Relaxed structures from a DFT study of these cases:
- the reaction Ga(tfac)* + Htfac(g) → Ga(tfac)2* + H* (on O) (tfac = trifluoroacetylacetonate) at a top Ga atom (originally bonded to 3 O) on bare β-Ga2O3(010)
- a top Ga atom (originally bonded to 3 O) carrying 1 tfac (the surface has 1 H on its O atoms; tfac = trifluoroacetylacetonate) on bare β-Ga2O3(010)
- a top Ga atom (originally bonded to 3 O) carrying 2 tfac (the surface has 2 H on its O atoms; tfac = trifluoroacetylacetonate) on bare β-Ga2O3(010)

They can include metastable forms and reference structures, such as a clean host or a free molecule. Learned potentials proposed many of the starting structures, and made any amorphous part.

A slab (C10F6Ga48H10O76), relaxed in r2SCAN+rVV10 with the first 40 atoms held:
150
Lattice="11.595 0 0 -2.9132 11.8541 0 0 0 27.5" pbc="T T F"
O 1.456 0.069 6.014
O 7.253 0.069 6.014
O 1.499 3.641 6.036
O 7.296 3.641 6.036
O 4.134 3.983 6
O 9.931 3.983 6
O -1.263 7.878 6
O 4.535 7.878 6
O 1.372 8.219 6.035
O 7.17 8.219 6.035
O 1.416 11.791 6.014
O 7.213 11.791 6.014
Ga 1.415 1.8 6.404
Ga 7.213 1.8 6.404
Ga -0.049 4.481 6.366
Ga 5.748 4.481 6.366
Ga 2.92 7.38 6.366
Ga 8.718 7.38 6.366
Ga 1.456 10.06 6.404
Ga 7.253 10.06 6.404
Ga 4.34 0.983 7.488
Ga 10.137 0.983 7.488
Ga 3.006 4.064 7.471
Ga 8.803 4.064 7.471
Ga -0.135 7.796 7.471
Ga 5.663 7.796 7.471
Ga -1.469 10.877 7.488
Ga 4.329 10.877 7.488
O 0.099 5.854 7.574
O 5.896 5.854 7.574
O 2.772 6.006 7.574
O 8.57 6.006 7.574
O 0.068 2.008 7.723
O 5.866 2.008 7.723
O 2.818 2.07 7.684
O 8.616 2.07 7.684
O 0.053 9.79 7.684
O 5.85 9.79 7.684
O 2.803 9.852 7.722
O 8.6 9.852 7.722
O 4.188 4.088 9.041
O 10.003 4.062 9.023
O -1.342 7.796 9.036
O 4.286 0.017 9.117
O 10.092 0.013 9.118
O 1.562 3.88 9.117
O 7.355 3.863 9.12
O 4.483 7.808 9.073
O 1.297 7.99 9.118
O 7.104 8 9.128
O -1.423 11.846 9.097
O 4.353 11.807 9.129
Ga 0.014 4.911 9.182
Ga 5.814 4.914 9.19
Ga 8.637 6.939 9.181
Ga 2.865 6.954 9.188
Ga 1.537 9.97 9.185
Ga 7.328 9.971 9.246
Ga 1.326 1.899 9.253
Ga 7.13 1.87 9.274
Ga 3 4.036 10.523
Ga 8.828 3.971 10.503
Ga -0.167 7.808 10.506
O 2.767 2.082 10.636
O 8.591 2.056 10.605
Ga 5.675 7.844 10.572
O 0.06 9.795 10.624
Ga 4.295 1.037 10.652
Ga 10.103 1.005 10.67
O 0.126 1.849 10.747
O 0.045 5.938 10.68
O 5.852 5.942 10.69
O 8.631 5.879 10.656
O 2.842 5.959 10.703
O 5.904 9.802 10.711
O 2.711 9.951 10.72
Ga 4.326 10.805 10.676
Ga -1.476 10.899 10.65
O 5.922 1.853 10.763
O 8.526 10.021 10.753
O 4.234 3.982 12.013
O 10.05 3.964 12.03
O -1.378 7.9 12.035
O 7.236 3.8 12.135
O 1.461 3.906 12.093
O 1.421 8.007 12.139
O 7.248 7.96 12.068
Ga 1.368 9.956 12.063
O 1.606 0.037 12.197
Ga 8.724 6.818 12.25
O 4.483 7.949 12.16
O 1.375 11.848 12.239
O 4.423 11.832 12.246
O 9.918 0.001 12.3
Ga 5.773 4.948 12.275
Ga -0.036 4.998 12.299
Ga 2.943 6.919 12.309
Ga 7.448 9.947 12.331
Ga 1.205 1.958 12.365
Ga 6.888 1.884 12.458
H 5.387 11.756 12.457
Ga 8.701 4.053 13.333
Ga 2.925 4.169 13.34
Ga 5.856 7.682 13.434
Ga -0.093 7.799 13.393
O 0.262 9.629 13.635
Ga 4.108 1.155 13.712
O 8.557 2.249 13.717
O 2.744 2.386 13.703
O 8.667 5.794 13.739
Ga -1.097 10.879 13.721
Ga 10.062 1.187 13.776
O 0.091 1.861 13.832
O 2.858 5.885 13.791
O 5.798 5.94 13.768
O -0.016 6.052 13.768
O 8.836 10.139 13.767
O 5.732 1.835 13.893
O 6.44 9.336 14.032
O 2.821 0.138 14.879
H 2.27 0.906 15.114
Ga 8.016 9.13 15.08
O 9.784 0.076 15.328
O -1.768 8.19 15.26
H 7.182 0.941 15.378
O 7.195 7.492 15.735
H 0.388 6.481 15.864
F 7.048 4.358 16.026
C -1.512 7.33 16.189
C 8.943 0.104 16.28
C 7.788 1.037 16.286
H 8.145 2.069 16.262
C 7.772 6.58 16.402
H 0.426 8.128 16.529
C -0.086 7.166 16.58
C 6.859 5.423 16.831
F 5.577 5.754 16.801
C 9.102 6.525 16.772
O 8.178 9.895 16.788
H 7.166 0.891 17.166
C 6.21 11.118 17.412
H 9.412 5.762 17.47
H 0.009 6.744 17.579
C 7.25 10.245 17.6
F 7.159 5.02 18.084
H 5.514 11.237 18.227
F 7.094 8.242 18.836
C 7.39 9.551 18.961
F 8.648 9.642 19.406
F 6.581 10.057 19.9
